Relaxed structures from a DFT study of S substituting for Ni at the Σ5 (210)[001] symmetric tilt grain boundary in fluorite NiSi2

They can include metastable forms and reference structures, such as a clean host or a free molecule. Learned potentials proposed many of the starting structures, and made any amorphous part.

A periodic cell (Ni83SSi168), relaxed in r2SCAN with the first 42 atoms held:
252
Lattice="10.7722 0 0 5.3861 12.0437 0 0 0 25.7388" pbc="T T T"
Si 12.147 4.046 0.102
Si 4.014 4.057 0.12
Ni 2.696 5.966 0.09
Si 9.455 10.068 0.102
Si 12.093 10.079 0.12
Ni 10.775 11.988 0.09
Si 9.263 4.115 0.163
Si 6.57 10.136 0.163
Si 6.797 3.93 0.279
Si 14.876 9.952 0.279
Ni 10.621 0.058 0.409
Ni 7.928 6.08 0.409
Si 1.195 1.73 1.262
Si 4.316 1.717 1.298
Si 9.155 1.817 1.287
Si 12.395 7.739 1.298
Si 6.462 7.84 1.287
Si 9.274 7.751 1.262
Ni 6.696 1.787 1.36
Ni 4.003 7.809 1.36
Ni 10.716 3.628 1.915
Ni 8.023 9.65 1.915
Ni 5.268 3.761 1.99
Ni 13.347 9.783 1.99
Si 3.988 5.501 23.761
Si 6.817 5.533 23.784
Si 9.336 5.643 23.813
Si 12.13 5.596 23.805
Si 12.068 11.523 23.761
Si 9.437 11.618 23.805
Si 14.896 11.555 23.784
Si 6.643 11.665 23.813
Ni 5.478 3.757 24.126
Ni 10.667 3.772 24.136
Ni 7.974 9.794 24.136
Ni 13.557 9.779 24.126
Si 9.615 1.795 24.716
Si 6.922 7.817 24.716
Si 6.573 1.77 24.83
Si 3.88 7.792 24.83
Si 2.765 2.062 25.245
Si 10.844 8.084 25.245
Si 12.14 5.441 2.295
Si 3.981 5.638 2.28
Si 9.446 11.461 2.306
Si 12.061 11.661 2.285
Si 6.718 5.472 2.417
Si 9.371 5.471 2.352
Si 6.677 11.489 2.359
Si 14.8 11.492 2.42
Ni 2.701 1.202 3.009
Ni 10.785 7.226 3.012
Ni 8.15 1.209 3.214
Ni 5.451 7.234 3.215
Si 6.716 2.985 3.587
Si 12.11 2.998 3.637
Si 9.426 9.031 3.625
Si 14.789 9.01 3.598
Si 4.012 3.017 3.686
Si 9.447 3.008 3.724
Si 6.751 9.038 3.715
Si 12.091 9.045 3.693
Ni 2.655 4.857 4.129
Ni 10.739 10.882 4.144
Ni 8.1 4.835 4.188
Ni 5.404 10.852 4.201
Si 1.384 0.575 4.826
Si 4.024 0.597 4.823
Si 9.465 6.601 4.826
Si 12.109 6.62 4.824
Si 6.734 0.567 4.87
Si 9.453 0.562 4.896
Si 4.024 6.595 4.863
Si 6.767 6.593 4.887
Ni 8.142 8.407 5.447
Ni 5.387 2.365 5.473
Ni 10.824 2.36 5.482
Ni 13.453 8.395 5.494
Si 4.032 4.2 5.958
Si 6.74 4.171 5.975
Si 9.452 4.184 5.987
Si 12.143 4.201 5.974
Si 6.758 10.206 6.001
Si 9.456 10.23 5.991
Si 12.103 10.229 5.988
Si 14.82 10.198 6
Ni 10.8 5.971 6.635
Ni 8.1 11.997 6.631
Ni 5.373 5.952 6.657
Ni 13.463 11.974 6.671
Si 1.367 1.73 7.245
Si 9.443 1.717 7.238
Si 6.74 7.761 7.18
Si 9.465 7.782 7.199
Si 4.077 1.736 7.274
Si 6.733 1.734 7.278
Si 4.04 7.761 7.285
Si 12.135 7.776 7.297
Ni 2.715 3.552 7.712
Ni 8.105 3.556 7.744
Ni 5.417 9.578 7.767
Ni 10.781 9.605 7.776
Si 6.72 5.279 8.414
Si 9.459 5.321 8.401
Si 12.173 5.339 8.394
Si 6.766 11.374 8.423
Si 9.428 11.383 8.435
Si 4.036 5.314 8.457
Si 12.159 11.343 8.501
Si 14.812 11.328 8.462
Ni 8.088 7.121 8.907
Ni 10.78 1.09 9.028
Ni 5.41 1.089 9.084
Ni 13.476 7.117 9.094
Si 1.388 2.925 9.518
Si 9.452 2.916 9.519
Si 6.781 8.947 9.541
Si 4.017 2.923 9.593
Si 4.08 8.929 9.649
Si 9.395 8.982 9.552
Si 12.116 8.979 9.649
Si 6.779 2.907 9.653
Ni 5.356 4.662 10.205
Ni 10.872 4.716 10.192
Ni 13.512 10.701 10.27
Ni 8.088 10.769 10.256
Si 6.651 6.477 10.604
Si 9.531 6.56 10.612
Si 6.719 0.382 10.947
Si 1.281 0.48 10.895
Si 4.113 0.511 10.904
Si 12.162 6.549 10.916
Si 9.568 0.281 10.958
Si 4.021 6.41 10.955
Ni 8.225 2.144 11.242
Ni 2.627 2.233 11.261
Ni 5.502 8.25 11.293
Ni 10.661 8.321 11.284
Si 6.493 10.254 11.848
Si 9.62 3.921 11.89
Si 12.363 4.226 11.953
S 8.1 5.669 12.042
Si 9.637 10.332 11.973
Si 5.36 3.985 12.39
Si 13.393 9.978 12.392
Ni 5.429 0.092 13.007
Si 9.582 1.763 13.034
Si 4.092 1.988 12.998
Si 6.732 1.991 12.956
Ni 13.448 6.072 12.954
Si 4.002 7.996 12.988
Si 12.133 7.987 13.004
Si 1.273 2.091 13.143
Si 6.919 8.034 13.103
Si 9.315 8.273 13.198
Ni 5.577 11.955 13.348
Ni 12.166 4.227 14.238
Si 3.773 4.314 14.174
Si 9.636 4.265 14.237
Si 6.895 4.361 14.216
Si 7.033 10.243 14.172
Ni 9.493 10.326 14.249
Si 11.851 10.326 14.19
Si 14.944 10.325 14.158
Ni 8.162 2.425 14.771
Ni 5.397 8.449 14.831
Ni 2.816 2.27 14.855
Ni 10.869 8.271 14.874
Si 4.095 0.409 15.189
Si 6.718 0.613 15.173
Si 12.18 6.404 15.169
Si 4.01 6.612 15.204
Si 6.781 6.598 15.242
Si 1.381 0.56 15.324
Si 9.474 0.555 15.268
Si 9.398 6.559 15.302
Ni 5.337 4.816 15.93
Ni 13.436 10.86 15.901
Ni 10.742 4.808 16.128
Ni 8.017 10.836 16.119
Si 1.381 3.027 16.479
Si 6.735 3.027 16.51
Si 9.44 9.058 16.492
Si 14.799 9.065 16.547
Si 4.051 2.999 16.582
Si 9.418 3.017 16.606
Si 6.707 9.039 16.622
Si 12.134 9.028 16.572
Ni 5.425 1.176 17.017
Ni 13.494 7.2 17.032
Ni 10.753 1.19 17.077
Ni 8.054 7.214 17.1
Si 4.035 5.425 17.732
Si 6.692 5.445 17.714
Si 12.124 11.452 17.714
Si 14.774 11.463 17.718
Si 9.396 5.457 17.782
Si 12.135 5.459 17.777
Si 6.696 11.473 17.786
Si 9.442 11.477 17.76
Ni 2.692 3.64 18.378
Ni 8.021 3.648 18.365
Ni 5.327 9.673 18.388
Ni 10.784 9.67 18.37
Si 1.334 1.839 18.881
Si 4.056 1.814 18.867
Si 6.708 1.808 18.874
Si 9.398 1.829 18.885
Si 4.013 7.83 18.883
Si 12.129 7.838 18.873
Si 6.703 7.851 18.896
Si 9.418 7.869 18.884
Ni 8.06 0.035 19.516
Ni 2.699 0.066 19.547
Ni 5.363 6.059 19.521
Ni 10.771 6.091 19.555
Si 6.704 4.272 20.139
Si 9.41 4.294 20.119
Si 6.722 10.317 20.128
Si 4.022 4.256 20.169
Si 12.109 4.275 20.16
Si 9.422 10.296 20.156
Si 12.104 10.28 20.169
Si 14.779 10.294 20.152
Ni 5.377 2.426 20.648
Ni 10.739 2.456 20.636
Ni 8.051 8.48 20.639
Ni 13.453 8.446 20.653
Si 6.726 0.647 21.314
Si 1.346 0.706 21.339
Si 9.399 0.665 21.305
Si 4.03 6.669 21.319
Si 6.708 6.688 21.304
Si 9.423 6.729 21.343
Si 4.009 0.68 21.375
Si 12.086 6.702 21.377
Ni 8.072 4.929 21.901
Ni 5.38 10.953 21.905
Ni 2.676 4.904 21.953
Ni 10.757 10.927 21.952
Si 6.746 3.06 22.429
Si 9.392 3.101 22.415
Si 6.699 9.123 22.416
Si 14.826 9.082 22.431
Si 4.042 3.052 22.513
Si 12.077 3.087 22.511
Si 9.386 9.11 22.514
Si 12.119 9.075 22.517
Ni 2.654 1.311 23.137
Ni 8.069 1.27 23.114
Ni 5.377 7.29 23.115
Ni 10.733 7.333 23.139

A periodic cell (Ni83SSi168), relaxed in r2SCAN with the first 42 atoms held:
252
Lattice="10.7722 0 0 5.3861 12.0437 0 0 0 25.7388" pbc="T T T"
Si 12.147 4.046 0.102
Si 4.014 4.057 0.12
Ni 2.696 5.966 0.09
Si 9.455 10.068 0.102
Si 12.093 10.079 0.12
Ni 10.775 11.988 0.09
Si 9.263 4.115 0.163
Si 6.57 10.136 0.163
Si 6.797 3.93 0.279
Si 14.876 9.952 0.279
Ni 10.621 0.058 0.409
Ni 7.928 6.08 0.409
Si 1.195 1.73 1.262
Si 4.316 1.717 1.298
Si 9.155 1.817 1.287
Si 12.395 7.739 1.298
Si 6.462 7.84 1.287
Si 9.274 7.751 1.262
Ni 6.696 1.787 1.36
Ni 4.003 7.809 1.36
Ni 10.716 3.628 1.915
Ni 8.023 9.65 1.915
Ni 5.268 3.761 1.99
Ni 13.347 9.783 1.99
Si 3.988 5.501 23.761
Si 6.817 5.533 23.784
Si 9.336 5.643 23.813
Si 12.13 5.596 23.805
Si 12.068 11.523 23.761
Si 9.437 11.618 23.805
Si 14.896 11.555 23.784
Si 6.643 11.665 23.813
Ni 5.478 3.757 24.126
Ni 10.667 3.772 24.136
Ni 7.974 9.794 24.136
Ni 13.557 9.779 24.126
Si 9.615 1.795 24.716
Si 6.922 7.817 24.716
Si 6.573 1.77 24.83
Si 3.88 7.792 24.83
Si 2.765 2.062 25.245
Si 10.844 8.084 25.245
Si 12.139 5.445 2.305
Si 3.984 5.642 2.291
Si 6.682 11.499 2.348
Si 9.447 11.464 2.311
Si 12.063 11.665 2.29
Si 6.723 5.473 2.421
Si 9.375 5.474 2.355
Si 14.796 11.502 2.414
Ni 2.703 1.209 3.021
Ni 10.783 7.234 3.015
Ni 8.151 1.224 3.219
Ni 5.462 7.24 3.218
Si 6.716 2.999 3.597
Si 12.113 3.01 3.649
Si 9.421 9.035 3.641
Si 14.802 9.02 3.594
Si 4.009 3.033 3.692
Si 9.458 3.017 3.737
Si 6.755 9.048 3.73
Si 12.096 9.051 3.697
Ni 2.651 4.869 4.147
Ni 8.11 4.842 4.194
Ni 5.409 10.879 4.174
Ni 10.739 10.889 4.152
Si 1.388 0.589 4.847
Si 4.026 0.607 4.842
Si 9.464 6.617 4.834
Si 12.108 6.637 4.833
Si 6.73 0.587 4.872
Si 9.469 0.592 4.898
Si 4.041 6.595 4.866
Si 6.776 6.599 4.896
Ni 5.378 2.386 5.484
Ni 10.842 2.388 5.509
Ni 8.134 8.412 5.489
Ni 13.479 8.405 5.496
Si 4.025 4.214 5.986
Si 6.757 4.182 5.992
Si 9.458 4.208 6.007
Si 12.15 4.232 6.009
Si 6.758 10.244 5.987
Si 9.458 10.244 6.003
Si 12.124 10.246 5.983
Si 14.833 10.236 5.974
Ni 10.794 6.011 6.649
Ni 5.397 5.945 6.656
Ni 8.103 12.012 6.668
Ni 13.475 12.008 6.667
Si 6.734 7.752 7.231
Si 9.453 7.799 7.249
Si 9.465 1.747 7.269
Si 1.385 1.767 7.284
Si 4.056 1.785 7.286
Si 6.746 1.775 7.269
Si 4.077 7.747 7.262
Si 12.162 7.786 7.297
Ni 5.42 9.612 7.725
Ni 2.713 3.614 7.784
Ni 8.119 3.583 7.763
Ni 10.811 9.625 7.766
Si 9.456 5.365 8.419
Si 12.137 5.378 8.443
Si 9.473 11.419 8.447
Si 6.728 5.342 8.476
Si 4.103 5.353 8.498
Si 6.812 11.389 8.509
Si 12.14 11.415 8.476
Si 14.813 11.391 8.468
Ni 8.059 7.155 9.021
Ni 10.817 1.087 9.053
Ni 5.406 1.161 9.061
Ni 13.528 7.138 9.116
Si 6.916 9.079 9.452
Si 14.706 9.067 9.46
Si 1.354 2.936 9.591
Si 9.481 2.92 9.565
Si 4.04 2.991 9.644
Si 6.771 2.962 9.629
Si 9.492 8.975 9.553
Si 12.146 9.013 9.609
Ni 5.421 4.744 10.312
Ni 10.793 4.728 10.253
Ni 8.251 10.775 10.335
Ni 13.444 10.804 10.259
Si 9.492 6.563 10.697
Si 6.727 0.49 10.937
Si 4.152 0.563 10.908
Si 12.175 6.475 10.897
Si 1.284 0.386 11.035
Si 9.552 0.398 10.991
S 5.43 9.151 10.983
Si 7.147 6.035 11.13
Si 3.841 6.213 11.081
Ni 2.634 2.249 11.274
Ni 8.179 2.278 11.263
Ni 10.799 8.263 11.258
Si 8.977 4.412 11.786
Si 10.05 10.333 11.914
Si 12.339 4.231 11.968
Si 13.429 9.874 12.326
Si 5.309 3.935 12.405
Si 7.801 9.799 12.393
Si 3.981 7.813 12.835
Si 6.881 7.654 12.855
Si 4.077 1.946 13.019
Si 6.746 2.014 12.996
Ni 5.484 0.11 13.086
Si 9.471 2.017 13.073
Si 12.156 7.905 13.053
Si 9.442 7.984 13.141
Si 1.352 2.068 13.165
Ni 13.372 5.973 13.184
Ni 10.787 0.202 13.396
Ni 8.272 5.925 13.609
Si 9.72 4.175 14.145
Ni 9.482 10.214 14.146
Si 14.923 10.366 14.079
Ni 12.078 4.132 14.243
Si 3.781 4.259 14.225
Si 6.817 4.286 14.232
Si 11.876 10.273 14.163
Si 6.635 10.398 14.229
Ni 5.406 8.356 14.583
Ni 2.843 2.248 14.896
Ni 8.066 2.429 14.859
Ni 10.898 8.268 14.889
Si 4.083 0.332 15.151
Si 6.721 0.56 15.186
Si 12.137 6.354 15.218
Si 3.98 6.596 15.169
Si 1.359 0.592 15.331
Si 9.411 0.601 15.274
Si 6.768 6.595 15.278
Si 9.483 6.57 15.431
Ni 5.334 4.842 15.944
Ni 13.467 10.817 15.88
Ni 7.964 10.801 16.047
Ni 10.706 4.766 16.145
Si 4.04 8.99 16.425
Si 1.365 3.005 16.496
Si 6.684 8.977 16.487
Si 9.421 9.054 16.452
Si 4.065 2.994 16.607
Si 6.689 3.028 16.566
Si 9.383 2.997 16.634
Si 12.152 9.018 16.577
Ni 5.4 1.128 17.009
Ni 13.49 7.17 17.025
Ni 10.743 1.175 17.091
Ni 8.036 7.216 17.112
Si 4.027 5.415 17.745
Si 6.686 5.437 17.732
Si 9.394 11.442 17.721
Si 12.127 11.421 17.692
Si 14.777 11.44 17.694
Si 9.366 5.433 17.792
Si 12.132 5.429 17.775
Si 6.692 11.453 17.769
Ni 5.323 9.623 18.285
Ni 10.761 9.66 18.346
Ni 2.698 3.622 18.387
Ni 7.997 3.631 18.396
Si 1.327 1.823 18.886
Si 4.047 1.781 18.871
Si 6.69 1.777 18.876
Si 9.39 1.814 18.894
Si 4.006 7.811 18.865
Si 6.696 7.841 18.893
Si 12.12 7.829 18.859
Si 9.404 7.866 18.883
Ni 2.684 0.042 19.54
Ni 8.056 0.014 19.498
Ni 5.359 6.046 19.531
Ni 10.761 6.079 19.541
Si 9.401 4.282 20.132
Si 6.705 10.287 20.083
Si 14.784 10.268 20.097
Si 4.021 4.243 20.179
Si 6.69 4.259 20.161
Si 12.105 4.265 20.162
Si 9.418 10.285 20.15
Si 12.088 10.269 20.157
Ni 10.735 2.449 20.639
Ni 13.446 8.44 20.636
Ni 8.045 8.476 20.642
Ni 5.368 2.402 20.651
Si 6.729 0.63 21.309
Si 1.341 0.694 21.336
Si 9.393 0.652 21.295
Si 4.024 6.667 21.319
Si 6.705 6.685 21.308
Si 9.42 6.723 21.34
Si 3.996 0.663 21.369
Si 12.081 6.695 21.369
Ni 8.069 4.926 21.91
Ni 5.371 10.935 21.869
Ni 2.672 4.901 21.954
Ni 10.754 10.92 21.95
Si 6.742 3.051 22.43
Si 9.391 3.096 22.418
Si 6.697 9.122 22.415
Si 14.817 9.077 22.421
Si 4.037 3.045 22.516
Si 12.074 3.082 22.512
Si 9.381 9.108 22.512
Si 12.121 9.073 22.51
Ni 2.65 1.308 23.137
Ni 8.07 1.265 23.11
Ni 5.373 7.291 23.115
Ni 10.733 7.332 23.135

A periodic cell (Ni83SSi168), relaxed in r2SCAN with the first 42 atoms held:
252
Lattice="10.7722 0 0 5.3861 12.0437 0 0 0 25.7388" pbc="T T T"
Si 12.147 4.046 0.102
Si 4.014 4.057 0.12
Ni 2.696 5.966 0.09
Si 9.455 10.068 0.102
Si 12.093 10.079 0.12
Ni 10.775 11.988 0.09
Si 9.263 4.115 0.163
Si 6.57 10.136 0.163
Si 6.797 3.93 0.279
Si 14.876 9.952 0.279
Ni 10.621 0.058 0.409
Ni 7.928 6.08 0.409
Si 1.195 1.73 1.262
Si 4.316 1.717 1.298
Si 9.155 1.817 1.287
Si 12.395 7.739 1.298
Si 6.462 7.84 1.287
Si 9.274 7.751 1.262
Ni 6.696 1.787 1.36
Ni 4.003 7.809 1.36
Ni 10.716 3.628 1.915
Ni 8.023 9.65 1.915
Ni 5.268 3.761 1.99
Ni 13.347 9.783 1.99
Si 3.988 5.501 23.761
Si 6.817 5.533 23.784
Si 9.336 5.643 23.813
Si 12.13 5.596 23.805
Si 12.068 11.523 23.761
Si 9.437 11.618 23.805
Si 14.896 11.555 23.784
Si 6.643 11.665 23.813
Ni 5.478 3.757 24.126
Ni 10.667 3.772 24.136
Ni 7.974 9.794 24.136
Ni 13.557 9.779 24.126
Si 9.615 1.795 24.716
Si 6.922 7.817 24.716
Si 6.573 1.77 24.83
Si 3.88 7.792 24.83
Si 2.765 2.062 25.245
Si 10.844 8.084 25.245
Si 12.135 5.445 2.295
Si 3.981 5.64 2.285
Si 9.444 11.465 2.307
Si 12.066 11.665 2.288
Si 6.72 5.473 2.416
Si 9.374 5.473 2.351
Si 6.676 11.492 2.354
Si 14.796 11.496 2.417
Ni 2.694 1.206 3.011
Ni 10.78 7.226 3.019
Ni 8.158 1.218 3.219
Ni 5.456 7.24 3.208
Si 6.719 2.992 3.583
Si 9.429 9.037 3.628
Si 14.79 9.014 3.592
Si 4.001 3.029 3.678
Si 9.459 3.015 3.74
Si 12.106 3.005 3.651
Si 6.754 9.042 3.718
Si 12.083 9.052 3.686
Ni 2.644 4.868 4.134
Ni 10.74 10.894 4.146
Ni 8.105 4.839 4.181
Ni 5.4 10.86 4.188
Si 1.373 0.585 4.831
Si 4.017 0.605 4.821
Si 4.021 6.608 4.846
Si 9.467 6.597 4.846
Si 12.095 6.623 4.842
Si 6.734 0.581 4.866
Si 9.466 0.584 4.906
Si 6.78 6.605 4.872
Ni 5.377 2.383 5.459
Ni 10.836 2.373 5.512
Ni 8.15 8.411 5.458
Ni 13.445 8.406 5.478
Si 4.028 4.22 5.95
Si 6.749 4.185 5.968
Si 9.445 4.194 6.003
Si 12.149 4.223 6
Si 6.758 10.221 5.987
Si 9.454 10.246 5.992
Si 14.809 10.219 5.98
Si 12.114 10.252 5.984
Ni 5.386 5.972 6.619
Ni 8.083 12.007 6.631
Ni 10.785 5.971 6.68
Ni 13.475 12.004 6.676
Si 4.056 1.744 7.242
Si 6.728 1.746 7.24
Si 6.742 7.779 7.18
Si 9.475 7.797 7.224
Si 9.452 1.746 7.292
Si 1.374 1.757 7.294
Si 4.043 7.78 7.25
Si 12.13 7.792 7.281
Ni 2.739 3.588 7.744
Ni 5.407 9.599 7.725
Ni 8.09 3.578 7.751
Ni 10.795 9.643 7.762
Si 4.089 5.358 8.42
Si 6.756 5.373 8.383
Si 6.75 11.394 8.426
Si 9.425 11.399 8.426
Si 12.103 5.33 8.486
Si 12.162 11.373 8.498
Si 14.827 11.359 8.465
Si 9.521 5.299 8.569
Ni 8.079 7.187 8.93
Ni 5.387 1.105 9.055
Ni 10.799 1.091 9.089
Ni 13.497 7.128 9.06
Si 4.074 2.964 9.536
Si 6.777 9.006 9.503
Si 9.427 9.005 9.542
Si 6.758 2.895 9.551
Si 9.448 2.947 9.605
Si 12.021 3.071 9.561
Si 4.101 8.98 9.607
Si 12.128 8.997 9.62
Ni 5.458 4.743 10.205
Ni 8.091 10.824 10.249
Ni 13.519 10.731 10.254
Si 9.434 6.452 10.737
Si 6.928 6.488 10.84
Si 12.192 6.523 10.831
Si 6.707 0.388 10.933
Si 4.07 0.555 10.893
Si 4.075 6.549 10.866
Si 9.487 0.413 10.961
Si 1.32 0.585 10.974
Ni 10.689 8.224 11.23
Ni 5.536 8.264 11.241
Ni 8.062 2.261 11.294
Ni 2.664 2.491 11.274
Si 6.579 10.239 11.84
Si 6.957 4.234 11.851
Si 9.55 10.207 11.947
Si 4.165 4.227 11.964
Si 12.323 4.434 11.995
S 10.147 4.844 12.224
Si 13.402 9.969 12.359
Ni 10.727 11.977 12.88
Si 6.601 1.927 13.033
Si 9.613 1.905 13.008
Si 4.166 1.96 13.038
Si 12.189 7.948 12.975
Si 4.07 8.038 12.978
Si 1.262 2.126 13.141
Ni 2.869 6.082 13.104
Si 6.837 7.98 13.076
Si 9.379 8.08 13.16
Ni 5.583 11.945 13.171
Ni 8.028 6.099 13.634
Si 14.958 10.341 14.123
Si 6.793 4.246 14.21
Si 7.015 10.211 14.167
Ni 9.46 10.199 14.235
Si 11.848 10.299 14.154
Si 3.825 4.243 14.312
Ni 12.27 4.237 14.319
Si 9.454 4.268 14.271
Ni 2.826 2.203 14.848
Ni 8.137 2.388 14.766
Ni 5.408 8.488 14.838
Ni 10.929 8.258 14.858
Si 4.109 0.323 15.156
Si 6.71 0.557 15.177
Si 9.506 0.552 15.184
Si 12.194 6.393 15.195
Si 4.045 6.626 15.219
Si 1.356 0.522 15.272
Si 6.688 6.634 15.365
Si 9.454 6.603 15.384
Ni 5.367 4.785 15.917
Ni 13.453 10.854 15.875
Ni 10.695 4.789 16.083
Ni 8.011 10.813 16.099
Si 1.374 3.009 16.468
Si 9.453 9.04 16.466
Si 14.789 9.059 16.546
Si 4.049 2.959 16.6
Si 6.758 2.99 16.556
Si 9.406 2.986 16.613
Si 6.717 9.03 16.636
Si 12.162 9.017 16.567
Ni 5.426 1.146 17.018
Ni 13.504 7.175 17.041
Ni 10.753 1.161 17.05
Ni 8.06 7.212 17.135
Si 4.035 5.398 17.728
Si 6.713 5.418 17.726
Si 12.139 11.435 17.709
Si 14.774 11.45 17.71
Si 9.396 5.438 17.789
Si 12.119 5.431 17.752
Si 6.699 11.456 17.779
Si 9.435 11.457 17.752
Ni 2.688 3.624 18.373
Ni 8.034 3.627 18.39
Ni 5.322 9.657 18.387
Ni 10.789 9.654 18.352
Si 1.328 1.822 18.866
Si 4.055 1.792 18.872
Si 6.706 1.787 18.885
Si 9.413 1.804 18.881
Si 4.016 7.815 18.889
Si 6.701 7.848 18.915
Si 12.134 7.821 18.87
Si 9.426 7.861 18.901
Ni 8.063 0.022 19.517
Ni 2.694 0.051 19.544
Ni 5.37 6.039 19.51
Ni 10.778 6.074 19.552
Si 9.417 4.283 20.13
Si 6.719 10.307 20.129
Si 9.427 10.286 20.149
Si 4.017 4.244 20.17
Si 6.708 4.256 20.151
Si 12.115 4.261 20.16
Si 12.103 10.269 20.165
Si 14.78 10.285 20.151
Ni 5.372 2.414 20.649
Ni 10.746 2.441 20.633
Ni 13.452 8.439 20.654
Ni 8.054 8.479 20.651
Si 6.729 0.639 21.314
Si 1.351 0.697 21.34
Si 9.399 0.657 21.306
Si 4.031 6.658 21.312
Si 6.713 6.679 21.303
Si 9.426 6.721 21.341
Si 4.004 0.671 21.375
Si 12.088 6.693 21.376
Ni 8.075 4.923 21.908
Ni 5.38 10.948 21.906
Ni 10.757 10.922 21.948
Ni 2.677 4.898 21.956
Si 6.744 3.055 22.431
Si 9.396 3.093 22.414
Si 6.699 9.121 22.42
Si 14.825 9.078 22.432
Si 4.042 3.047 22.515
Si 12.078 3.082 22.511
Si 9.388 9.11 22.518
Si 12.119 9.071 22.515
Ni 2.654 1.309 23.139
Ni 8.069 1.268 23.114
Ni 5.376 7.287 23.109
Ni 10.733 7.331 23.138
